Relaxed structures: Im-3 IrP3(100) on P-43m Cu3NbSe4(100)

1 cell of IrP3(100) on 2 of Cu3NbSe4(100), with [001] along [011]; the film is strained by −0.9% and −0.9% in the plane and +0.5% along its normal. The learned potential PET-MAD placed the film on the substrate, for up to three pairs of terminations. DFT then relaxed up to 6 Å on each side of the interface, with the rest of the substrate held and the rest of the film rigid, and the same atoms of each slab alone.

The interface (24 Cu, 24 Ir, 8 Nb, 72 P and 32 Se atoms), relaxed in r2SCAN+rVV10:
160
Lattice="5.6223 5.6223 0 -5.6223 5.6223 0 0 0 60.48" pbc="T T F"
Cu 2.804 2.813 7.233
Se -1.383 4.239 8.348
Se 1.382 7.003 8.345
Se 1.373 1.376 8.369
Se -1.377 9.865 8.367
Nb 2.81 8.432 9.679
Nb 2.809 2.81 9.818
Cu -0.012 2.856 9.77
Cu -2.77 5.608 9.768
Cu 2.76 5.633 9.77
Cu 0.01 8.381 9.769
Se 4.21 7.029 11.14
Se 1.406 9.831 11.14
Se 1.393 4.223 11.205
Se -1.401 7.014 11.203
Cu -2.811 2.811 12.562
Cu 2.811 2.811 12.562
Se 1.397 1.397 13.959
Se -1.397 4.226 13.959
Se 4.226 4.226 13.959
Se 1.397 7.019 13.959
Nb -2.811 2.811 15.373
Cu 0 2.811 15.373
Nb 2.811 2.811 15.373
Cu -2.811 5.622 15.373
Cu 2.811 5.622 15.373
Cu 0 8.433 15.373
Se -1.397 1.397 16.788
Se -4.226 4.226 16.788
Se 1.397 4.226 16.788
Se -1.397 7.019 16.788
Cu -2.811 2.811 18.184
Cu 2.811 2.811 18.184
Se 1.397 1.397 19.581
Se -1.397 4.226 19.581
Se 4.226 4.226 19.581
Se 1.397 7.019 19.581
Nb -2.811 2.811 20.996
Cu 0 2.811 20.996
Nb 2.811 2.811 20.996
Cu -2.811 5.622 20.996
Cu 2.811 5.622 20.996
Cu 0 8.433 20.996
Se -1.397 1.397 22.41
Se -4.226 4.226 22.41
Se 1.397 4.226 22.41
Se -1.397 7.019 22.41
Cu -2.803 2.824 23.766
Cu -2.798 8.441 23.821
Se -1.32 4.193 25.113
Se 1.35 7.074 25.114
Se 4.212 4.232 25.2
Se -4.146 7.008 25.219
Nb -2.801 2.827 26.518
Cu 2.696 5.626 26.491
Cu -2.615 5.658 26.518
Cu 0.005 2.766 26.576
Cu 0.009 8.465 26.598
Nb 2.829 2.832 26.687
Se 1.348 4.256 27.932
Se -4.176 4.356 27.874
Se 4.125 6.965 27.916
Se -1.276 7.054 28.054
Cu -2.851 3.052 29.345
P 0.831 1.782 30.29
P -0.733 3.421 30.341
P -0.816 7.352 30.852
P 0.855 9.005 30.881
P 3.568 4.666 31.175
P 2.124 6.09 31.202
Ir -0.026 5.35 31.781
Ir -2.815 8.156 31.785
Ir 2.877 8.232 31.837
Ir 0.082 11.044 31.779
P -0.749 1.775 32.682
P 0.843 3.38 32.692
P -2.01 4.62 32.699
P -3.552 6.164 32.677
P 0.068 6.587 33.769
P -1.58 8.245 33.767
P 1.645 8.161 33.792
P 0 9.821 33.766
P -0.781 1.76 34.922
P 0.857 3.401 34.926
P -1.993 4.613 34.999
P -3.558 6.177 34.991
Ir 0.038 5.392 35.812
Ir -2.775 8.205 35.811
Ir 2.847 8.203 35.812
Ir 0.037 11.014 35.811
P 3.633 4.61 36.664
P 2.065 6.176 36.663
P -0.782 7.381 36.714
P 0.856 9.026 36.712
P 0.086 0.976 37.828
P -1.575 2.613 37.826
P 1.648 2.553 37.827
P -0.014 4.19 37.828
P -0.78 7.381 38.941
P 0.857 9.03 38.94
P 3.631 4.61 38.993
P 2.064 6.176 38.994
Ir 0.037 5.392 39.843
Ir -2.775 8.203 39.843
Ir 2.847 8.205 39.842
Ir 0.038 11.014 39.843
P -0.782 1.759 40.745
P 0.856 3.404 40.744
P -1.99 4.61 40.695
P -3.557 6.176 40.694
P 0.085 6.598 41.859
P -1.575 8.235 41.857
P 1.648 8.175 41.858
P -0.014 9.812 41.859
P -0.78 1.759 42.972
P 0.857 3.408 42.971
P -1.991 4.61 43.024
P -3.559 6.176 43.025
Ir 0.038 5.392 43.874
Ir -2.775 8.205 43.873
Ir 2.847 8.203 43.874
Ir 0.037 11.014 43.874
P 3.633 4.61 44.727
P 2.065 6.176 44.725
P -0.782 7.381 44.776
P 0.856 9.026 44.775
P 0.086 0.976 45.89
P -1.575 2.613 45.889
P 1.648 2.553 45.89
P -0.014 4.19 45.89
P -0.78 7.381 47.003
P 0.857 9.03 47.002
P 3.631 4.61 47.055
P 2.064 6.176 47.056
Ir 0.037 5.392 47.905
Ir -2.775 8.203 47.905
Ir 2.847 8.205 47.905
Ir 0.038 11.014 47.906
P -1.992 4.611 48.723
P -3.557 6.177 48.722
P -0.785 1.762 48.788
P 0.857 3.403 48.789
P 0.084 6.587 49.937
P -1.579 8.247 49.938
P 1.658 8.162 49.938
P -0.007 9.823 49.939
P -0.757 1.788 51.007
P 0.832 3.377 51.009
P -2.006 4.626 51.038
P -3.541 6.16 51.036
Ir 0.007 5.352 51.892
Ir -2.815 8.173 51.891
Ir 2.892 8.236 51.892
Ir 0.069 11.057 51.89
P 3.569 4.676 52.444
P 2.131 6.114 52.436
P -0.716 7.45 52.672
P 0.796 8.962 52.681
P 0.84 1.78 53.328
P -0.76 3.381 53.328

The strained slab of Im-3 IrP3(100) alone (24 Ir and 72 P atoms), relaxed in r2SCAN+rVV10:
96
Lattice="5.6223 5.6223 0 -5.6223 5.6223 0 0 0 36" pbc="T T F"
P 0.81 1.841 6.519
P -0.711 3.362 6.519
P -0.706 7.468 7.109
P 0.805 8.979 7.109
P 3.572 4.701 7.347
P 2.149 6.124 7.346
Ir 0.011 5.364 7.932
Ir -2.81 8.185 7.932
Ir 2.909 8.263 7.932
Ir 0.088 11.083 7.933
P -0.748 1.804 8.848
P 0.847 3.399 8.849
P -1.992 4.644 8.815
P -3.53 6.182 8.815
P 0.086 6.605 9.908
P 1.667 8.188 9.908
P -1.569 8.259 9.908
P 0.013 9.842 9.908
P -0.769 1.782 11.076
P 0.869 3.42 11.076
P -1.979 4.63 11.128
P -3.544 6.195 11.128
Ir 0.051 5.412 11.955
Ir -2.763 8.225 11.953
Ir 2.86 8.223 11.954
Ir 0.05 11.034 11.954
P 3.645 4.63 12.807
P 2.078 6.196 12.805
P -0.77 7.401 12.856
P 0.868 9.046 12.855
P 0.098 0.995 13.97
P -1.562 2.633 13.969
P 1.661 2.573 13.97
P -0.001 4.21 13.97
P 3.644 4.63 15.135
P 2.076 6.196 15.136
P -0.768 7.401 15.083
P 0.87 9.05 15.082
Ir 0.05 5.412 15.985
Ir -2.763 8.223 15.985
Ir 2.86 8.225 15.985
Ir 0.051 11.034 15.986
P -1.977 4.63 16.838
P -3.544 6.196 16.836
P -0.769 1.779 16.888
P 0.868 3.424 16.886
P 0.098 6.618 18.001
P 1.661 8.195 18.001
P -1.562 8.255 18
P -0.001 9.832 18.002
P -0.768 1.779 19.114
P 0.87 3.428 19.113
P -1.978 4.63 19.166
P -3.546 6.196 19.167
Ir 0.051 5.412 20.017
Ir -2.763 8.225 20.016
Ir 2.86 8.223 20.017
Ir 0.05 11.034 20.016
P 3.645 4.63 20.869
P 2.078 6.196 20.867
P -0.77 7.401 20.919
P 0.868 9.046 20.917
P 0.098 0.995 22.032
P -1.562 2.633 22.031
P 1.661 2.573 22.032
P -0.001 4.21 22.033
P -0.768 7.401 23.145
P 0.87 9.05 23.144
P 3.644 4.63 23.197
P 2.076 6.196 23.198
Ir 0.05 5.412 24.047
Ir -2.763 8.223 24.048
Ir 2.86 8.225 24.047
Ir 0.051 11.034 24.048
P -0.772 1.782 24.931
P 0.87 3.423 24.931
P -1.98 4.631 24.866
P -3.544 6.197 24.865
P 0.097 6.607 26.079
P 1.671 8.182 26.081
P -1.566 8.267 26.08
P 0.006 9.843 26.081
P -0.744 1.808 27.149
P 0.844 3.397 27.151
P -1.993 4.646 27.18
P -3.529 6.18 27.178
Ir 0.02 5.372 28.034
Ir -2.803 8.193 28.033
Ir 2.904 8.255 28.034
Ir 0.082 11.077 28.033
P 3.582 4.696 28.586
P 2.144 6.134 28.578
P -0.704 7.47 28.814
P 0.809 8.982 28.823
P 0.853 1.8 29.47
P -0.747 3.401 29.47
